Relaxed surfaces of CoTe3 (Pnnm)

Miller indices refer to the conventional cell with roughly a = 5.3 Å, b = 6.3 Å, c = 11.5 Å. A slab's termination, or an adsorbate's site, needn't be the most stable one. Unless it was free, the lattice is the bulk crystal's, which may come from another functional.

A (001) slab (8 Co and 24 Te atoms), relaxed in RPBE:
32
Lattice="6.4132 0 0 0 10.7616 0 0 0 26.0282" pbc="T T F"
Te 0.843 6.937 7.488
Te 5.571 9.206 7.488
Te 4.159 1.167 9.113
Te 2.254 4.214 9.113
Te 4.097 6.514 9.113
Te 2.316 9.629 9.113
Co 0.03 5.498 9.391
Co 6.383 10.645 9.391
Co 3.207 2.69 11.025
Co 3.207 8.071 11.034
Te 0.901 1.551 11.063
Te 5.513 3.83 11.063
Te 0.916 6.943 11.17
Te 5.498 9.199 11.17
Te 4.05 1.221 13.011
Te 2.363 4.16 13.011
Te 4.05 6.601 13.017
Te 2.363 9.541 13.017
Te 0.916 1.563 14.858
Te 5.498 3.818 14.858
Co 3.207 2.69 14.995
Te 0.901 6.932 14.965
Co 3.207 8.071 15.004
Te 5.513 9.21 14.965
Co 0.03 0.117 16.637
Co 6.383 5.264 16.637
Te 4.097 1.133 16.916
Te 2.316 4.248 16.916
Te 4.159 6.548 16.915
Te 2.254 9.595 16.915
Te 0.843 1.556 18.54
Te 5.571 3.825 18.54

A (001) slab with H added as an adsorbate (8 Co, 1 H and 24 Te atoms), relaxed in RPBE with the first 18 atoms held:
33
Lattice="6.4132 0 0 0 10.7616 0 0 0 26.0282" pbc="T T F"
Te 0.843 6.937 6.238
Te 5.571 9.206 6.238
Te 4.159 1.167 7.863
Te 2.254 4.214 7.863
Te 4.097 6.514 7.863
Te 2.316 9.629 7.863
Co 0.03 5.498 8.141
Co 6.383 10.645 8.141
Te 0.901 1.551 9.813
Co 3.207 2.69 9.775
Te 5.513 3.83 9.813
Co 3.207 8.071 9.784
Te 0.916 6.943 9.92
Te 5.498 9.199 9.92
Te 4.05 1.221 11.761
Te 2.363 4.16 11.761
Te 4.05 6.601 11.767
Te 2.363 9.541 11.767
Te 0.931 1.562 13.62
Te 5.526 3.781 13.576
Co 3.212 2.696 13.746
Te 0.903 6.915 13.687
Te 5.516 9.192 13.739
Co 3.201 8.062 13.758
Co 0.033 0.12 15.393
Co 0.002 5.318 15.443
Te 4.096 1.154 15.672
Te 2.338 4.259 15.661
Te 4.142 6.543 15.693
Te 2.248 9.604 15.653
H 0.46 6.279 16.48
Te 0.82 1.56 17.299
Te 5.544 3.81 17.324

A (001) slab with H added as an adsorbate (8 Co, 1 H and 24 Te atoms), relaxed in RPBE with the first 18 atoms held:
33
Lattice="6.4132 0 0 0 10.7616 0 0 0 26.0282" pbc="T T F"
Te 0.843 6.937 6.238
Te 5.571 9.206 6.238
Te 4.159 1.167 7.863
Te 2.254 4.214 7.863
Te 4.097 6.514 7.863
Te 2.316 9.629 7.863
Co 0.03 5.498 8.141
Co 6.383 10.645 8.141
Te 0.901 1.551 9.813
Co 3.207 2.69 9.775
Te 5.513 3.83 9.813
Co 3.207 8.071 9.784
Te 0.916 6.943 9.92
Te 5.498 9.199 9.92
Te 4.05 1.221 11.761
Te 2.363 4.16 11.761
Te 4.05 6.601 11.767
Te 2.363 9.541 11.767
Te 0.908 1.592 13.638
Te 5.512 3.817 13.609
Co 3.213 2.702 13.738
Te 0.907 6.935 13.698
Te 5.508 9.211 13.727
Co 3.202 8.073 13.765
Co 0.001 0.091 15.393
Co 0.02 5.279 15.375
Te 4.054 1.099 15.633
Te 2.366 4.292 15.65
Te 4.196 6.54 15.668
Te 2.219 9.598 15.675
Te 5.73 3.976 17.415
H 2.099 1.773 17.483
Te 0.444 1.347 17.577

A (001) slab with S added as an adsorbate (8 Co, 1 S and 24 Te atoms), relaxed in RPBE with the first 18 atoms held:
33
Lattice="6.4132 0 0 0 10.7616 0 0 0 26.0282" pbc="T T F"
Te 0.843 6.937 6.238
Te 5.571 9.206 6.238
Te 4.159 1.167 7.863
Te 2.254 4.214 7.863
Te 4.097 6.514 7.863
Te 2.316 9.629 7.863
Co 0.03 5.498 8.141
Co 6.383 10.645 8.141
Te 0.901 1.551 9.813
Co 3.207 2.69 9.775
Te 5.513 3.83 9.813
Co 3.207 8.071 9.784
Te 0.916 6.943 9.92
Te 5.498 9.199 9.92
Te 4.05 1.221 11.761
Te 2.363 4.16 11.761
Te 4.05 6.601 11.767
Te 2.363 9.541 11.767
Te 5.506 3.806 13.619
Te 0.905 1.545 13.67
Co 3.213 2.697 13.727
Te 0.891 6.969 13.758
Co 3.223 8.07 13.776
Te 5.521 9.248 13.785
Co 6.394 5.258 15.39
Co 0.035 0.097 15.542
Te 4.071 1.185 15.647
Te 2.33 4.259 15.648
Te 4.177 6.523 15.681
Te 2.346 9.607 15.688
Te 5.626 3.887 17.371
Te 0.871 1.53 17.578
S 5.888 10.35 17.701
